Relaxed point defects in BaSrTa2O7 (Immm)

Each is one defect in a periodic cell, named by the atoms that it adds and removes. Nearby atoms may have rearranged, and its site needn't be the most stable one. Unless it was free, the lattice is the bulk crystal's, which may come from another functional.

One Ba vacancy (Ba7O56Sr8Ta16, charge -2), loosely relaxed in r2SCAN:
87
Lattice="1.9964 -3.9189 -10.1484 7.9857 7.8378 0 7.9857 -7.8378 0" pbc="T T T"
Sr 11.982 -7.84 -10.128
Sr 4.013 -3.937 -10.141
O 13.951 -1.716 -10.141
Sr 7.985 -0.002 -10.143
O 9.972 -3.92 -8.574
O 13.982 -3.928 -8.55
O 5.988 -3.913 -8.521
O 9.982 3.918 -8.546
O 7.99 -5.864 -8.325
O 11.978 -5.823 -8.257
O 3.994 -1.965 -8.302
O 7.986 -1.979 -8.341
O 15.973 -1.976 -8.325
O 7.983 1.978 -8.339
O 11.975 1.961 -8.287
O 11.974 -2.017 -8.24
Ta 9.971 -5.861 -8.068
Ta 13.995 -5.859 -8.064
Ta 9.971 -1.983 -8.068
Ta 13.993 -1.981 -8.074
Ta 10.001 -9.822 -8.044
Ta 5.978 -5.855 -8.049
Ta 5.979 -1.98 -8.04
Ta 10.001 1.98 -8.044
O 10.006 -7.826 -7.899
O 5.97 0.012 -7.896
O 9.986 -0.013 -7.898
O 13.955 -0.013 -7.914
O 6.101 -5.609 -6.245
O 9.941 -5.497 -6.242
O 14.021 -5.504 -6.237
O 9.934 -2.345 -6.243
O 14.017 -2.345 -6.24
O 1.894 -2.235 -6.246
O 6.1 -2.223 -6.242
O 9.871 2.237 -6.247
Ba 7.854 -3.923 -5.253
Ba 11.982 -3.918 -5.34
Ba 8.107 3.923 -5.252
Ba 9.991 -7.846 -4.83
Ba 5.974 -0.007 -4.826
Ba 9.99 0.008 -4.841
Ba 13.972 0.005 -4.838
O 7.992 -6.271 -3.897
O 7.993 -1.567 -3.902
O 11.98 -1.608 -3.924
O 15.968 -1.569 -3.897
O 3.989 -1.494 -3.892
O 11.977 1.488 -3.904
O 3.992 1.616 -3.919
O 7.98 1.565 -3.903
O 7.979 -3.918 -2.303
O 11.985 -3.916 -2.284
O 7.984 3.915 -2.301
O 4 -3.925 -2.169
Ta 7.983 -5.895 -2.071
Ta 3.992 -1.963 -2.13
Ta 7.985 -1.942 -2.079
Ta 11.978 -1.938 -2.088
Ta 3.991 1.937 -2.077
Ta 7.989 1.939 -2.08
Ta 11.976 1.948 -2.142
Ta 7.99 5.892 -2.071
O 5.987 -5.914 -1.881
O 9.981 -5.902 -1.872
O 1.996 -1.936 -1.879
O 5.993 -1.929 -1.88
O 9.981 -1.932 -1.884
O 13.974 -1.932 -1.869
O 5.994 1.929 -1.87
O 9.982 1.925 -1.896
O 7.993 -7.84 -1.579
O 3.988 0.009 -1.592
O 7.985 -0.001 -1.584
O 11.981 -0.01 -1.593
O 7.976 -5.566 -0.022
Sr 5.956 -3.921 -0.016
O 7.998 -2.264 -0.014
O 11.956 -2.261 -0.011
O 3.993 -2.211 -0.001
Sr 5.963 -0.02 -0.004
Sr 9.999 0.014 -0.001
Sr 13.97 0.014 -0.005
O 3.995 2.271 -0.019
O 8.017 2.261 -0.014
Sr 10.018 3.918 -0.004
O 7.992 5.564 -0.019

One Ta vacancy (Ba8O56Sr8Ta15, charge -5), loosely relaxed in r2SCAN:
87
Lattice="1.9964 -3.9189 -10.1484 7.9857 7.8378 0 7.9857 -7.8378 0" pbc="T T T"
Sr 7.989 0.001 -10.108
Sr 11.984 -0.006 -10.138
Sr 3.88 -3.715 -10.021
Sr 16.089 -3.679 -10.027
Sr 11.814 -7.968 -9.81
Sr 8.137 -7.942 -9.785
O 6.026 -3.926 -8.58
O 9.99 -3.887 -8.632
O 13.935 -3.928 -8.586
O 9.979 3.792 -8.58
O 8.029 -2.006 -8.356
O 11.945 -1.979 -8.415
O 7.988 -5.789 -8.263
O 11.981 -5.808 -8.269
O 4.162 -2.005 -8.261
O 7.958 1.976 -8.329
O 12 1.969 -8.319
O 15.8 -2.01 -8.218
Ta 5.982 -5.84 -8.091
Ta 13.976 -5.842 -8.088
Ta 9.991 -1.978 -8.086
Ta 9.983 2.033 -8.081
Ta 9.993 -5.852 -7.995
Ta 5.982 -1.976 -8.029
Ta 13.978 -1.976 -8.026
O 9.974 -7.685 -7.878
O 9.972 -0.04 -7.932
O 13.937 0.016 -7.853
O 6.042 0.014 -7.842
O 6.008 -5.512 -6.261
O 13.927 -5.517 -6.257
O 10.013 -5.403 -6.192
O 6.096 -2.313 -6.194
O 10.016 -2.339 -6.247
O 13.827 -2.312 -6.197
O 9.982 2.205 -6.229
O 1.997 -2.549 -5.541
Ba 3.954 -3.84 -5.354
Ba 8.021 4.013 -5.393
Ba 7.985 -3.935 -5.304
Ba 11.99 -3.937 -5.215
Ba 9.976 -8.038 -5.026
Ba 6.014 0.036 -4.844
Ba 9.986 -0.02 -4.822
Ba 13.938 0.056 -4.836
O 7.998 -6.31 -4.014
O 8.004 1.586 -3.951
O 11.997 -1.577 -3.87
O 4.13 -1.513 -3.853
O 7.98 -1.55 -3.927
O 15.793 -1.55 -3.873
O 4.01 1.541 -3.905
O 11.92 1.561 -3.918
O 7.999 -3.906 -2.514
O 3.941 -3.912 -2.35
O 12.03 -3.925 -2.362
O 7.986 3.919 -2.361
Ta 8.002 -5.869 -2.154
Ta 7.982 -1.971 -2.089
Ta 3.998 -1.94 -2.055
Ta 3.979 1.939 -2.075
Ta 7.989 1.962 -2.113
Ta 11.998 1.966 -2.086
Ta 7.978 5.909 -2.061
O 5.978 -5.924 -2.037
Ta 11.985 -1.948 -2.03
O 9.995 -5.883 -1.944
O 1.996 -1.933 -1.904
O 6.004 -1.941 -1.858
O 9.981 -1.914 -1.929
O 5.996 1.901 -1.924
O 9.979 1.91 -1.889
O 13.96 -1.957 -1.769
O 7.998 -7.837 -1.612
O 7.986 0 -1.641
O 12.003 -0.003 -1.564
O 3.963 -0.001 -1.532
O 7.942 -5.537 -0.255
O 8.01 -2.254 -0.051
O 7.969 2.281 -0.08
O 12.002 2.289 -0.054
O 4.051 -2.322 -0.001
O 11.873 -2.34 0
Sr 6.013 -0.001 -0.014
Sr 9.964 -0.018 -0.026
O 4.023 2.293 -0.042
O 8.004 5.477 -0.041

One Ta vacancy (Ba8O56Sr8Ta15, charge -4, atomic moments summing to 0.8 μB), loosely relaxed in r2SCAN:
87
Lattice="1.9964 -3.9189 -10.1484 7.9857 7.8378 0 7.9857 -7.8378 0" pbc="T T T"
O 13.901 -6.25 -10.144
O 6.063 -6.241 -10.147
Sr 7.985 0 -10.107
Sr 11.99 -0.008 -10.124
Sr 3.885 -3.726 -10.031
Sr 16.087 -3.69 -10.028
Sr 8.133 -7.956 -9.757
Sr 11.815 -7.971 -9.812
O 6.021 -3.933 -8.568
O 9.988 -3.88 -8.633
O 13.932 -3.934 -8.568
O 9.984 3.802 -8.574
O 11.948 -1.976 -8.399
O 11.982 -5.812 -8.274
O 4.153 -2.013 -8.26
O 8.021 -2.002 -8.342
O 7.961 1.979 -8.302
O 11.998 1.966 -8.308
O 7.984 -5.786 -8.238
O 15.807 -2.032 -8.197
Ta 13.975 -5.852 -8.08
Ta 5.984 -5.849 -8.082
Ta 9.988 -1.969 -8.085
Ta 9.983 2.041 -8.078
Ta 9.992 -5.843 -8.011
Ta 5.971 -1.983 -8.019
Ta 13.982 -1.987 -8.011
O 9.972 -7.676 -7.853
O 9.972 -0.026 -7.906
O 6.03 0.007 -7.832
O 13.95 0.008 -7.844
O 5.983 -5.517 -6.243
O 13.938 -5.52 -6.241
O 10.019 -5.395 -6.198
O 6.058 -2.341 -6.181
O 10.016 -2.336 -6.248
O 13.853 -2.33 -6.176
O 9.983 2.275 -6.217
O 2.012 -2.413 -5.874
Ba 7.943 3.936 -5.372
Ba 4.026 -3.923 -5.324
Ba 7.995 -3.917 -5.315
Ba 11.982 -3.919 -5.216
Ba 9.988 -7.818 -4.993
Ba 5.986 0 -4.804
Ba 9.985 -0.011 -4.842
Ba 13.971 0.024 -4.787
O 8.014 -6.289 -4.022
O 3.981 -1.572 -3.89
O 11.98 -1.574 -3.871
O 15.967 -1.596 -3.912
O 7.997 -1.546 -3.93
O 4.001 1.553 -3.907
O 7.989 1.584 -3.95
O 11.927 1.56 -3.919
O 7.986 -3.902 -2.509
O 3.955 -3.922 -2.355
O 12.03 -3.924 -2.35
O 7.983 3.912 -2.372
O 5.981 -5.943 -2.05
Ta 7.996 -5.857 -2.147
Ta 7.984 -1.966 -2.094
Ta 3.992 -1.948 -2.057
Ta 3.979 1.946 -2.066
Ta 7.989 1.956 -2.106
Ta 11.999 1.956 -2.078
Ta 7.993 5.904 -2.064
Ta 11.981 -1.948 -2.033
O 9.992 -5.886 -1.947
O 5.99 -1.908 -1.929
O 9.979 -1.923 -1.909
O 5.992 1.898 -1.921
O 9.98 1.914 -1.888
O 2 -1.968 -1.842
O 13.975 -1.95 -1.837
O 7.997 -7.843 -1.643
O 3.961 -0.009 -1.56
O 7.988 0 -1.634
O 12.001 -0.007 -1.563
O 7.939 -5.545 -0.252
O 7.968 2.292 -0.075
O 7.977 -2.255 -0.049
Sr 6.002 -0.003 -0.01
Sr 9.97 -0.011 -0.016
O 4.016 2.277 -0.038
O 12.017 2.278 -0.047
O 7.99 5.488 -0.04

One interstitial Ba atom (Ba9O56Sr8Ta16, charge +2), loosely relaxed in r2SCAN:
89
Lattice="1.9964 -3.9189 -10.1484 7.9857 7.8378 0 7.9857 -7.8378 0" pbc="T T T"
O 9.923 -6.124 -10.118
Sr 11.944 -3.933 -10.146
O 9.92 3.916 -8.586
O 5.984 -3.922 -8.467
O 9.914 -3.915 -8.526
O 13.945 -3.913 -8.48
O 3.931 -2.003 -8.366
O 15.951 -1.945 -8.359
O 7.968 1.947 -8.365
O 11.915 2.01 -8.398
O 11.954 -2.046 -8.254
O 7.925 -5.851 -8.213
O 11.955 -5.792 -8.221
O 7.93 -1.986 -8.214
Ta 9.938 -9.824 -8.092
Ta 5.884 -5.897 -8.133
Ta 9.938 -5.881 -8.078
Ta 13.996 -5.891 -8.119
Ta 9.938 -1.956 -8.092
Ta 5.889 -1.941 -8.117
Ta 13.993 -1.94 -8.133
Ta 9.94 1.983 -8.107
O 5.905 0.004 -8.01
O 13.88 -0.001 -8.041
O 9.981 -7.839 -7.884
O 9.99 0.002 -7.898
O 5.783 -5.655 -6.282
O 9.941 -2.359 -6.255
O 1.952 -2.336 -6.27
O 5.803 -2.207 -6.267
O 14.084 -2.188 -6.283
O 6.112 2.215 -6.271
O 9.938 2.325 -6.285
O 9.936 -5.469 -6.242
Ba 7.68 -3.935 -6.025
Ba 12.195 -3.91 -6.01
Ba 3.919 -3.921 -5.32
Ba 7.979 3.922 -5.296
Ba 9.937 -7.836 -4.884
Ba 9.94 -0.003 -4.907
Ba 5.948 0.002 -4.777
Ba 13.935 0.002 -4.752
O 8.021 -6.025 -3.93
O 11.875 -6.031 -3.944
O 8.015 -1.782 -3.923
O 11.855 -1.801 -3.942
O 3.92 -1.572 -3.944
O 15.972 -1.574 -3.928
O 7.989 1.557 -3.921
O 11.88 1.575 -3.94
Ba 9.935 -3.916 -3.812
O 3.993 -3.918 -2.317
O 7.908 3.911 -2.323
Ta 7.888 -5.917 -2.057
O 7.932 -3.908 -2.087
O 11.953 -3.918 -2.075
Ta 3.927 -1.954 -2.13
Ta 7.893 -1.91 -2.062
Ta 11.98 -1.914 -2.076
Ta 3.997 1.918 -2.079
Ta 7.961 1.947 -2.112
Ta 11.904 1.955 -2.126
Ta 7.964 5.875 -2.109
O 5.93 -5.958 -1.94
O 9.949 -5.841 -1.881
O 1.962 -1.972 -1.882
O 9.938 -1.99 -1.873
O 5.938 -1.879 -1.921
O 13.942 -1.879 -1.935
O 5.965 1.883 -1.924
O 9.936 1.973 -1.863
O 7.972 -7.835 -1.651
O 3.929 0.003 -1.672
O 11.907 0 -1.666
O 7.972 0 -1.62
O 11.952 2.215 -0.05
Sr 5.944 3.913 -0.051
O 7.926 5.573 -0.06
O 7.926 -5.61 -0.02
Sr 5.952 -3.911 -0.049
Sr 9.931 -3.911 0
O 3.983 -2.207 -0.048
O 11.942 -2.172 -0.01
Sr 1.957 0.015 -0.034
Sr 5.933 0.001 0
Sr 13.929 0.001 -0.028
O 3.988 2.167 -0.007
O 7.923 2.246 -0.007
Sr 9.932 3.91 -0.003

One interstitial Sr atom (Ba8O56Sr9Ta16, charge +2), loosely relaxed in r2SCAN:
89
Lattice="1.9964 -3.9189 -10.1484 7.9857 7.8378 0 7.9857 -7.8378 0" pbc="T T T"
O 10.003 -9.497 -10.144
O 9.94 -3.912 -8.569
O 6.039 -3.908 -8.511
O 14.019 -3.924 -8.519
O 9.945 3.916 -8.546
O 7.988 -5.904 -8.337
O 11.964 -5.786 -8.252
O 3.988 -2.039 -8.256
O 11.985 -2.044 -8.271
O 7.993 -1.88 -8.287
O 15.966 -1.927 -8.322
O 7.982 1.88 -8.337
Ta 10.028 2.001 -8.153
O 11.992 2.055 -8.241
Ta 9.953 -9.785 -8.09
Ta 6.015 -5.867 -8.072
Ta 9.951 -5.859 -8.089
Ta 13.92 -5.833 -8.141
Ta 5.947 -1.988 -8.112
Ta 10.016 -1.993 -8.119
Ta 13.99 -1.956 -8.073
O 6.006 0.001 -8.113
O 9.98 -0.009 -8.067
O 10.034 -7.827 -7.873
O 13.926 0.004 -7.883
Sr 7.977 0.083 -6.524
O 6.044 -5.492 -6.255
O 9.932 -5.477 -6.277
O 1.953 -2.349 -6.273
O 14.01 -2.348 -6.259
O 9.907 -2.138 -6.258
O 6.128 2.05 -6.27
O 9.831 2.07 -6.278
O 6.086 -2.078 -6.246
Ba 3.983 -3.925 -5.46
Ba 11.984 -3.924 -5.445
Ba 7.982 -3.894 -5.306
Ba 7.983 3.913 -5.316
Ba 9.955 -7.837 -4.902
Ba 14.005 0.005 -4.881
Ba 5.777 -0.028 -4.283
Ba 10.193 -0.014 -4.321
O 7.99 1.524 -3.97
O 7.991 -6.241 -3.922
O 11.841 -6.139 -3.945
O 3.857 -1.731 -3.928
O 12.115 -1.706 -3.943
O 7.985 -1.551 -3.949
O 15.978 -1.58 -3.932
O 12.104 1.716 -3.933
O 7.943 -3.917 -2.299
O 7.949 3.915 -2.335
O 4.049 -3.921 -2.16
O 12.027 -3.922 -2.195
Ta 7.984 -5.901 -2.101
Ta 3.936 -1.975 -2.08
Ta 7.987 -1.954 -2.116
Ta 12.024 -1.97 -2.098
Ta 3.94 1.967 -2.098
Ta 7.985 1.951 -2.138
Ta 12.022 1.967 -2.086
Ta 7.986 5.902 -2.114
O 9.999 -1.924 -2.001
O 5.976 1.865 -1.992
O 9.999 1.922 -1.992
O 9.964 -5.864 -1.852
O 1.977 -1.977 -1.853
O 5.975 -1.87 -1.949
O 6.007 -5.93 -1.827
O 13.994 -1.912 -1.839
O 3.98 -0.006 -1.727
O 8.008 -0.004 -1.661
O 11.952 0.002 -1.723
O 8.011 -7.837 -1.616
Sr 5.989 -3.91 -0.071
Sr 5.975 0.024 -0.056
Sr 9.986 0.012 -0.051
O 7.998 2.212 -0.08
Sr 5.989 3.909 -0.083
Sr 9.984 -3.919 -0.019
O 3.971 -2.201 -0.001
O 8.017 -2.242 -0.042
O 11.93 -2.179 -0.044
Sr 2.01 0.01 -0.024
Sr 13.97 0 -0.03
O 3.999 2.164 -0.04
O 11.943 2.2 -0.006
Sr 9.974 3.906 -0.016
O 8.01 5.589 -0.029

One interstitial Ta atom (Ba8O56Sr8Ta17, charge +5), relaxed in r2SCAN:
89
Lattice="1.9964 -3.9189 -10.1484 7.9857 7.8378 0 7.9857 -7.8378 0" pbc="T T T"
O 5.877 -5.745 -10.065
O 10.054 -2.05 -10.144
O 13.881 -2.096 -10.06
O 10.096 -9.83 -10.043
O 10.084 -5.834 -10.041
O 7.987 -1.392 -8.552
O 5.654 0 -8.558
O 10.317 -0.002 -8.489
O 7.986 1.403 -8.546
O 7.985 -6.061 -8.253
Ta 13.871 -5.895 -8.237
Ta 5.888 -1.945 -8.238
Ta 10.089 -1.948 -8.221
O 15.973 -1.784 -8.242
O 13.779 0 -8.171
Ta 10.091 1.949 -8.24
O 11.993 -5.571 -8.058
O 9.625 -3.823 -8.069
O 4.014 -2.271 -8.057
O 11.963 -2.276 -8.053
O 11.964 2.278 -8.062
O 9.627 3.827 -8.084
Ta 9.949 -9.792 -8.015
O 10.174 -7.836 -8.045
Ta 6.032 -5.884 -8.03
Ta 9.942 -5.887 -8.005
O 14.323 -4.02 -8.022
O 6.35 -3.819 -8.032
Ta 14.018 -1.951 -8.022
Ta 7.995 0.005 -7.104
O 9.37 -1.353 -6.45
O 6.597 -1.341 -6.472
O 6.59 1.334 -6.471
O 9.375 1.361 -6.461
O 6.001 -5.692 -6.189
O 9.962 -5.642 -6.165
O 2.003 -2.192 -6.17
O 13.988 -2.141 -6.181
Ba 7.987 3.901 -5.653
Ba 4.008 -3.925 -5.616
Ba 7.974 -3.892 -5.624
Ba 11.991 -3.918 -5.64
Ba 10.011 -7.837 -4.683
Ba 13.939 0.011 -4.649
Ba 5.94 -0.021 -4.243
Ba 10.03 0.015 -4.244
O 12.038 -5.959 -3.999
O 11.909 -1.879 -3.999
O 15.978 -1.739 -4.011
O 7.981 1.829 -3.96
O 7.936 -6.042 -3.941
O 4.104 -1.941 -3.924
O 7.941 -1.876 -3.89
O 11.968 1.92 -3.92
Ta 11.972 -1.968 -2.164
Ta 3.958 1.965 -2.165
Ta 8.001 5.909 -2.202
Ta 7.967 -5.892 -2.125
Ta 3.992 -1.979 -2.084
Ta 7.97 -1.983 -2.062
Ta 7.996 1.978 -2.14
Ta 12.003 1.976 -2.078
O 9.976 -5.878 -1.961
O 2.003 -1.965 -1.962
O 13.969 -1.901 -1.959
O 3.976 -0.002 -1.975
O 11.933 -0.001 -1.966
O 11.973 -3.92 -1.861
O 9.978 -1.963 -1.909
O 8.012 0 -1.895
O 5.986 1.905 -1.904
O 9.986 1.969 -1.917
O 7.98 3.94 -1.94
O 8.004 -7.837 -1.827
O 5.986 -5.941 -1.8
O 7.924 -3.938 -1.832
O 5.986 -1.898 -1.767
O 4.052 -3.92 -1.744
Sr 6.007 3.935 -0.362
Sr 9.876 -3.935 -0.133
Sr 1.987 0.003 -0.117
Sr 9.98 -0.001 -0.107
Sr 10.049 3.928 -0.129
Sr 6.011 -3.93 -0.007
O 11.939 -1.802 -0.008
Sr 5.978 0.002 -0.021
Sr 13.971 0.001 -0.028
O 3.925 1.8 -0.012
O 8.055 5.953 -0.009

O in place of one Ba atom (Ba7O57Sr8Ta16, charge -2), loosely relaxed in r2SCAN:
88
Lattice="1.9964 -3.9189 -10.1484 7.9857 7.8378 0 7.9857 -7.8378 0" pbc="T T T"
O 9.99 -9.5 -10.138
Sr 11.974 -7.839 -10.082
O 6.018 -6.103 -10.145
Sr 4.024 -3.903 -10.11
Sr 7.962 -3.927 -10.141
Sr 12.014 -3.917 -10.129
Sr 15.976 -3.837 -10.143
O 13.98 -1.695 -10.126
O 10.029 -1.628 -10.132
Sr 12.043 0.013 -10.121
O 10.059 1.677 -10.11
O 9.966 -3.901 -8.561
O 7.952 1.938 -8.565
O 6.032 -3.887 -8.506
O 14.03 -3.902 -8.549
O 9.942 3.914 -8.448
O 8.013 -5.875 -8.326
O 3.999 -1.989 -8.268
O 8.002 -1.922 -8.325
O 15.992 -1.918 -8.304
O 12.005 2.016 -8.328
O 11.99 -5.756 -8.203
O 11.999 -2.054 -8.215
Ta 14.014 -5.839 -8.083
Ta 9.974 -1.963 -8.057
Ta 13.998 -1.962 -8.059
Ta 9.978 1.965 -8.101
Ta 9.999 -9.793 -8.003
Ta 5.963 -5.833 -8.049
Ta 9.974 -5.834 -8.047
Ta 5.984 -1.958 -8.023
O 10.073 -7.807 -7.901
O 5.941 0.033 -7.899
O 10.111 -0.005 -7.917
O 13.932 0.006 -7.914
O 9.019 1.9 -6.369
O 14.093 -5.469 -6.262
O 6.118 -5.585 -6.245
O 9.931 -5.481 -6.22
O 9.937 -2.319 -6.225
O 14.058 -2.321 -6.224
O 1.88 -2.178 -6.201
O 6.116 -2.195 -6.226
O 10.461 2.266 -6.137
Ba 12.006 -3.906 -5.378
Ba 7.855 -3.901 -5.239
Ba 8.106 4.009 -5.174
Ba 10.013 -7.803 -4.786
Ba 6.016 0.045 -4.846
Ba 13.981 0.044 -4.849
Ba 10.011 -0.03 -4.742
O 7.995 -6.255 -3.871
O 12.045 -1.618 -3.917
O 4.026 -1.464 -3.882
O 7.956 -1.549 -3.889
O 15.959 -1.514 -3.85
O 12.01 1.491 -3.869
O 7.992 1.608 -3.852
O 4.023 1.654 -3.914
O 7.992 -3.898 -2.27
O 12.032 -3.899 -2.252
O 7.974 3.952 -2.253
O 4.012 -3.9 -2.157
Ta 7.997 -5.867 -2.05
Ta 4.009 -1.939 -2.121
Ta 7.995 -1.915 -2.065
Ta 11.992 -1.92 -2.071
Ta 4.005 1.958 -2.068
Ta 11.993 1.974 -2.119
O 9.989 -1.883 -1.971
Ta 8.005 1.961 -2.039
Ta 8.002 5.931 -2.04
O 6.006 -5.88 -1.859
O 9.995 -5.872 -1.874
O 2.007 -1.917 -1.878
O 9.999 1.952 -1.868
O 6.005 -1.907 -1.849
O 13.993 -1.904 -1.79
O 6.004 1.933 -1.836
O 3.986 0.031 -1.585
O 8.001 0.021 -1.557
O 11.998 0.009 -1.581
O 8.013 -7.816 -1.538
Sr 5.974 -3.89 0
O 8.051 -2.236 -0.005
O 11.846 -2.241 -0.029
O 3.989 2.278 -0.004
Sr 5.969 3.919 -0.039

O in place of one Ba atom (Ba7O57Sr8Ta16, charge -1, atomic moments summing to 0.9 μB), loosely relaxed in r2SCAN:
88
Lattice="1.9964 -3.9189 -10.1484 7.9857 7.8378 0 7.9857 -7.8378 0" pbc="T T T"
O 9.983 -9.51 -10.14
Sr 11.984 -7.836 -10.094
O 10.025 -6.162 -10.145
Sr 12.014 -3.91 -10.124
Sr 4.061 -3.848 -10.138
Sr 15.946 -3.835 -10.135
O 13.981 -1.723 -10.133
O 10.014 -1.588 -10.123
O 9.998 1.598 -10.104
O 9.967 -3.891 -8.556
O 6.028 -3.89 -8.511
O 14.008 -3.909 -8.52
O 9.979 3.895 -8.488
O 7.995 1.944 -8.409
O 12.019 1.971 -8.438
O 8.011 -5.865 -8.308
O 3.992 -1.976 -8.264
O 7.998 -1.911 -8.32
O 15.983 -1.947 -8.294
O 11.989 -5.779 -8.198
O 11.982 -2.017 -8.23
Ta 10.058 1.947 -8.235
Ta 6.005 -5.839 -8.075
Ta 14.028 -5.846 -8.054
Ta 13.99 -1.958 -8.061
Ta 9.998 -9.8 -8.004
Ta 9.989 -5.836 -8.043
Ta 5.979 -1.962 -8.016
Ta 9.971 -1.959 -8.05
O 10.042 -7.816 -7.868
O 5.944 0.028 -7.909
O 13.955 0.005 -7.94
O 10.086 0.039 -7.761
O 6.037 -5.578 -6.265
O 9.921 -5.478 -6.222
O 1.875 -2.254 -6.21
O 9.925 -2.338 -6.225
O 14.008 -2.289 -6.219
O 6.092 -2.206 -6.222
O 9.422 2.153 -6.233
O 6.101 2.349 -6.228
O 10.712 2.59 -6.15
Ba 11.973 -3.914 -5.389
Ba 7.825 -3.926 -5.25
Ba 7.966 4.054 -5.157
Ba 13.948 0.068 -4.853
Ba 10.007 -7.816 -4.831
Ba 5.996 0.013 -4.807
Ba 9.979 -0.126 -4.692
O 7.99 -6.278 -3.869
O 7.965 -1.58 -3.881
O 12.038 -1.631 -3.908
O 3.984 -1.51 -3.898
O 15.948 -1.497 -3.868
O 11.935 1.516 -3.905
O 4.008 1.648 -3.925
O 8.005 1.612 -3.869
O 7.978 -3.912 -2.256
O 7.969 3.958 -2.28
O 12.025 -3.904 -2.241
O 3.991 -3.912 -2.15
Ta 4.002 -1.951 -2.127
Ta 7.984 -1.932 -2.05
Ta 11.992 -1.931 -2.06
Ta 4 1.952 -2.079
Ta 11.984 1.966 -2.137
Ta 7.998 5.939 -2.072
Ta 7.993 -5.879 -2.05
Ta 8.001 1.961 -2.048
O 5.992 -5.907 -1.893
O 9.987 -5.883 -1.887
O 6.002 -1.906 -1.885
O 9.99 -1.899 -1.94
O 6.001 1.932 -1.854
O 9.987 1.942 -1.858
O 1.987 -1.919 -1.843
O 13.996 -1.904 -1.796
O 3.993 0.024 -1.619
O 7.999 0.02 -1.562
O 11.985 0.003 -1.607
O 8.004 -7.836 -1.512
Sr 5.977 -3.909 -0.004
O 4.057 -2.183 -0.018
O 11.904 -2.225 -0.005
Sr 5.964 -0.003 0.001
O 3.97 2.25 -0.013
Sr 5.927 3.9 -0.032
Sr 10.092 3.904 -0.032

O in place of one Ba atom (Ba7O57Sr8Ta16, charge +1, atomic moments summing to 0.9 μB), loosely relaxed in r2SCAN:
88
Lattice="1.9964 -3.9189 -10.1484 7.9857 7.8378 0 7.9857 -7.8378 0" pbc="T T T"
O 9.907 -9.43 -10.102
O 9.97 -6.243 -10.122
O 5.97 -6.063 -10.144
O 14.063 -6.09 -10.124
Sr 12.009 -3.905 -10.122
O 14.062 -1.782 -10.084
O 9.987 -1.591 -10.139
O 9.923 1.585 -10.114
O 10.008 3.914 -8.616
O 6.018 -3.907 -8.459
O 9.977 -3.918 -8.546
O 13.97 -3.931 -8.451
Ta 9.989 -9.788 -8.272
O 7.985 -5.888 -8.302
O 11.971 -5.859 -8.266
O 3.98 -1.966 -8.303
O 7.984 -1.95 -8.324
O 11.966 -1.975 -8.256
Ta 9.991 1.942 -8.282
O 11.96 1.958 -8.297
Ta 9.946 -5.867 -8.062
Ta 9.947 -1.967 -8.063
O 16.023 -2.044 -8.076
O 8.033 2.04 -8.094
Ta 5.975 -5.854 -8.026
Ta 13.95 -5.87 -8.018
Ta 5.976 -1.974 -8.015
Ta 13.952 -1.975 -8.028
O 5.993 0.013 -7.998
O 13.982 -0.013 -7.941
O 10.004 -7.904 -7.721
O 9.988 0.063 -7.721
O 6.043 -5.621 -6.223
O 13.919 -5.581 -6.18
O 9.922 -5.502 -6.245
O 2.209 -2.802 -6.16
O 9.914 -2.332 -6.248
O 13.916 -2.308 -6.187
O 6.064 -2.159 -6.213
O 10.215 2.772 -6.16
O 2.963 -3.931 -5.955
Ba 7.824 -3.902 -5.287
Ba 11.892 -3.918 -5.339
Ba 7.815 3.89 -5.27
Ba 10.029 -7.821 -4.882
Ba 9.98 -0.029 -4.839
Ba 13.931 0.021 -4.822
Ba 5.981 -0.02 -4.692
O 16.019 -1.579 -3.973
O 8.025 -6.289 -3.939
O 11.905 -6.199 -3.924
O 3.928 -1.573 -3.918
O 8.045 -1.588 -3.867
O 11.919 -1.62 -3.918
O 11.918 1.544 -3.921
O 8.056 1.608 -3.899
O 7.966 -3.946 -2.276
O 7.945 3.942 -2.296
Ta 7.987 -5.918 -2.153
O 11.999 -3.911 -2.199
Ta 11.978 1.942 -2.157
Ta 7.995 5.913 -2.17
O 4.007 -3.932 -2.065
Ta 3.984 -1.967 -2.144
Ta 7.994 -1.956 -2.053
Ta 11.978 -1.928 -2.091
Ta 3.987 1.935 -2.085
Ta 8.006 1.945 -2.062
O 6.001 -5.954 -1.922
O 5.99 -1.918 -1.906
O 13.992 -1.887 -1.925
O 5.994 1.913 -1.912
O 9.952 -5.899 -1.828
O 9.992 -1.958 -1.802
O 1.964 -1.945 -1.847
O 9.992 1.951 -1.819
O 3.998 -0.002 -1.671
O 7.997 -7.845 -1.55
O 7.993 0.002 -1.565
O 11.95 0.001 -1.633
Sr 5.877 -3.863 -0.06
Sr 5.906 3.861 -0.057
Sr 10.064 -3.884 -0.017
Sr 2.114 -0.02 -0.024
Sr 5.942 -0.015 -0.002
Sr 13.872 0.013 -0.018
O 3.983 2.184 -0.029
Sr 10.093 3.881 -0.036
